Relaxed crystal structures

CaZrS3 (Pnma), relaxed in HSE06:
{"group": "Pnma", "cell": {"a": 7.034, "b": 9.61, "c": 6.557}, "sites": [["Ca", "4c", 0.0906, 0.25, 0.4679], ["Zr", "4a", 0, 0, 0], ["S", "4c", 0.4658, 0.25, 0.623], ["S", "8d", 0.1912, 0.5628, 0.6845]]}

KCaI3 (Cmcm), relaxed in HSE06:
{"group": "Cmcm", "cell": {"a": 4.595, "b": 15.397, "c": 11.706}, "sites": [["K", "4c", 0, 0.2532, 0.25], ["Ca", "4a", 0, 0, 0], ["I", "4c", 0, 0.927, 0.25], ["I", "8f", 0, 0.3656, 0.5568]]}

CaReN3 (C2/c), relaxed in HSE06:
{"group": "C2/c", "cell": {"a": 10.962, "b": 9.874, "c": 6.207, "beta": 110.8}, "sites": [["Ca", "4e", 0, 0.0882, 0.25], ["Ca", "4e", 0, 0.7029, 0.25], ["Re", "8f", 0.2098, 0.4123, 0.2288], ["N", "8f", 0.1201, 0.1075, 0.6631], ["N", "8f", 0.135, 0.2569, 0.1713], ["N", "8f", 0.1519, 0.5041, 0.442]]}
